Relaxed structures: Fm-3m Ir2P(110) on P21/c Ca3WO6(010)

2 cells of Ir2P(110) on 1 of Ca3WO6(010), with [001] along [100]; the film is strained by +1.9% and −0.3% in the plane and −1.2% along its normal. The learned potential PET-MAD placed the film on the substrate, for up to three pairs of terminations. DFT then relaxed up to 6 Å on each side of the interface, with the rest of the substrate held and the rest of the film rigid, and the same atoms of each slab alone.

The interface (21 Ca, 24 Ir, 42 O, 12 P and 7 W atoms), relaxed in r2SCAN+rVV10:
106
Lattice="5.5181 0 0 -0.049 7.967 0 0 0 44.8" pbc="T T F"
O 1.23 0.203 7.043
O 0.606 3.938 6.955
O 3.312 1.771 7.492
Ca 2.671 3.963 7.632
Ca 0.148 5.954 7.678
Ca -0.004 2.08 7.944
W 2.682 0.155 8.141
O 2.414 6.21 8.12
O 4.418 7.691 8.668
O 4.513 4.571 9.232
O 1.937 0.573 9.722
O 1.608 3.686 9.749
O 4.903 2.21 10.373
Ca 2.814 5.79 10.468
W -0.005 3.988 10.72
Ca 5.451 0.039 10.763
O 0.58 5.817 11.037
Ca 2.705 2.197 11.188
O 3.951 4.345 11.828
O 3.631 7.401 12.067
O 0.896 3.417 12.369
O 1.186 0.404 12.655
Ca 5.389 6.024 13.323
O 3.387 1.795 13.36
W 2.759 0 13.671
Ca 2.735 3.983 13.671
Ca 0.08 1.944 14.018
O 2.082 6.172 13.982
O 4.283 7.563 14.686
O 4.573 4.55 14.973
O 1.838 0.566 15.274
O 1.548 3.579 15.56
Ca 2.815 5.927 16.229
O 4.866 2.189 16.265
Ca 0 0 16.576
W -0.025 3.983 16.576
Ca 2.654 2.04 16.924
O 0.604 5.778 16.887
O 3.921 4.388 17.592
O 3.631 7.401 17.878
O 0.896 3.417 18.18
O 1.186 0.404 18.466
Ca 5.389 6.024 19.134
O 3.387 1.795 19.171
W 2.759 0 19.482
Ca 2.735 3.983 19.482
Ca 0.08 1.944 19.83
O 2.082 6.172 19.793
O 4.283 7.563 20.498
O 4.573 4.55 20.784
O 1.828 0.612 21.069
O 1.546 3.659 21.366
Ca 2.768 5.769 21.977
O 4.901 2.165 22.061
W 5.48 3.966 22.446
Ca 0.019 7.952 22.369
Ca 2.701 2.169 22.66
O 0.546 5.77 22.792
O 3.482 7.535 23.327
O 3.86 4.286 23.396
O 0.913 3.352 23.961
O 1.039 0.315 24.494
W 2.754 7.838 24.939
O 3.208 1.734 24.978
Ca -0.002 5.898 25.162
O 2.237 6.107 25.333
Ca 2.708 3.907 25.449
Ca 5.415 1.874 25.849
O 4.26 7.641 26.059
O 4.829 4.055 26.215
Ir 4.458 4.147 28.158
Ir 4.077 7.909 28.15
P 2.604 1.736 28.268
Ir 1.251 7.845 28.317
Ir 1.751 3.851 28.412
P 2.696 5.957 28.352
Ir 4.016 1.985 30.101
Ir 1.24 1.919 30.231
P 5.493 3.924 30.163
Ir 1.255 5.886 30.231
Ir 4.041 5.933 30.214
P 5.335 7.925 30.185
P 2.692 1.937 32.118
Ir 1.314 3.912 32.149
Ir 4.074 3.919 32.105
P 2.663 5.925 32.136
Ir 1.252 7.901 32.12
Ir 4.001 7.939 32.113
Ir 1.295 1.938 34.066
Ir 4.064 1.936 34.066
P 5.427 3.931 34.053
Ir 1.27 5.921 34.066
Ir 4.04 5.92 34.066
P 5.403 7.915 34.053
P 2.679 1.937 36.007
Ir 1.29 3.926 35.977
Ir 4.041 3.929 35.978
P 2.655 5.92 36.007
Ir 1.265 7.909 35.977
Ir 4.017 7.913 35.978
Ir 1.323 1.938 37.866
Ir 4.043 1.938 37.865
P 5.425 3.937 37.898
Ir 1.298 5.922 37.866
Ir 4.019 5.922 37.865
P 5.401 7.92 37.898

The strained slab of Fm-3m Ir2P(110) alone (24 Ir and 12 P atoms), relaxed in r2SCAN+rVV10:
36
Lattice="5.5181 0 0 -0.049 7.967 0 0 0 23.04" pbc="T T F"
P 2.822 1.974 6.679
Ir 1.424 3.964 6.747
Ir 4.195 3.967 6.746
P 2.797 5.957 6.679
Ir 1.4 7.948 6.746
Ir 4.17 7.95 6.747
Ir 1.442 1.975 8.622
Ir 4.201 1.973 8.622
P 0.05 3.966 8.621
Ir 1.418 5.958 8.622
Ir 4.177 5.957 8.622
P 0.026 7.949 8.621
P 2.822 1.974 10.547
Ir 1.432 3.965 10.546
Ir 4.187 3.966 10.546
P 2.797 5.957 10.547
Ir 1.408 7.948 10.546
Ir 4.162 7.95 10.546
Ir 1.437 1.974 12.485
Ir 4.206 1.973 12.486
P 0.051 3.968 12.473
Ir 1.412 5.958 12.485
Ir 4.181 5.957 12.486
P 0.026 7.952 12.473
P 2.821 1.974 14.426
Ir 1.431 3.963 14.396
Ir 4.183 3.966 14.397
P 2.796 5.957 14.426
Ir 1.407 7.946 14.396
Ir 4.159 7.95 14.397
Ir 1.465 1.975 16.285
Ir 4.185 1.975 16.285
P 0.049 3.974 16.317
Ir 1.44 5.959 16.285
Ir 4.16 5.959 16.285
P 0.024 7.957 16.317

The interface (21 Ca, 24 Ir, 42 O, 12 P and 7 W atoms), relaxed in r2SCAN+rVV10:
106
Lattice="5.5181 0 0 -0.049 7.967 0 0 0 44.8" pbc="T T F"
O 3.749 7.2 6.648
O 1.146 0.306 7.167
O 3.401 1.782 7.791
Ca -0.034 6.349 7.93
W 2.743 7.961 7.906
Ca 2.848 3.916 8.236
O 2.144 6.034 8.341
Ca 0.05 1.694 8.627
O 4.231 7.63 9.224
O 4.71 4.478 9.253
O 1.778 0.382 9.737
O 1.512 3.42 9.917
Ca 2.775 6.134 10.561
O 4.821 2.172 10.757
W 5.488 3.963 10.991
Ca 5.458 7.935 11.057
Ca 2.615 1.905 11.294
O 0.619 5.74 11.274
O 3.917 4.434 11.925
O 3.631 7.401 12.29
O 0.896 3.417 12.592
O 1.186 0.404 12.879
Ca 5.389 6.024 13.546
O 3.387 1.795 13.583
W 2.759 0 13.894
Ca 2.735 3.983 13.894
Ca 0.08 1.944 14.242
O 2.082 6.172 14.205
O 4.283 7.563 14.91
O 4.573 4.55 15.196
O 1.838 0.566 15.498
O 1.548 3.579 15.784
O 4.866 2.189 16.489
Ca 2.815 5.927 16.452
Ca 0 0 16.8
W -0.025 3.983 16.8
Ca 2.654 2.04 17.148
O 0.604 5.778 17.111
O 3.921 4.388 17.816
O 3.631 7.401 18.102
O 0.896 3.417 18.404
O 1.186 0.404 18.69
O 3.387 1.795 19.395
Ca 5.389 6.024 19.358
W 2.759 0 19.706
Ca 2.735 3.983 19.706
O 2.082 6.172 20.017
Ca 0.08 1.944 20.053
O 4.283 7.563 20.721
O 4.573 4.55 21.008
O 1.856 0.621 21.277
O 1.581 3.615 21.637
O 4.903 2.204 22.304
Ca 2.843 5.884 22.293
Ca 0.005 7.953 22.496
W -0.012 3.986 22.631
O 0.621 5.785 22.881
Ca 2.68 2.074 22.955
O 3.984 4.4 23.734
O 3.789 7.397 23.812
O 1.304 0.405 24.276
O 0.911 3.454 24.276
O 3.409 1.809 25.113
Ca 5.462 6.038 25.067
W 2.753 7.904 25.356
O 2.178 6.137 25.574
Ca 0.059 1.682 25.695
Ca 2.684 3.913 25.72
O 4.406 7.641 26.361
O 1.823 0.553 26.842
Ir 1.241 3.758 28.505
Ir 4.41 7.755 28.47
P 5.371 1.942 28.627
Ir 4.052 3.823 28.644
P 0.065 5.729 28.618
Ir 1.675 7.573 28.619
Ir 1.354 1.683 30.419
Ir 4.089 1.672 30.505
P 2.667 3.673 30.477
Ir 1.442 5.683 30.527
Ir 4.184 5.799 30.492
P 2.808 7.663 30.54
P 0.008 1.724 32.415
Ir 1.337 3.682 32.436
Ir 4.096 3.725 32.388
P 0.007 5.685 32.426
Ir 1.375 7.706 32.431
Ir 4.156 7.701 32.475
Ir 1.409 1.714 34.37
Ir 4.158 1.716 34.369
P 2.772 3.709 34.357
Ir 1.384 5.698 34.37
Ir 4.133 5.699 34.369
P 2.747 7.693 34.357
P 0.024 1.715 36.31
Ir 1.386 3.708 36.281
Ir 4.152 3.704 36.281
P -0.001 5.698 36.31
Ir 1.362 7.691 36.281
Ir 4.128 7.687 36.281
Ir 1.388 1.717 38.169
Ir 4.186 1.716 38.17
P 2.77 3.715 38.201
Ir 1.363 5.7 38.169
Ir 4.161 5.7 38.17
P 2.745 7.699 38.201
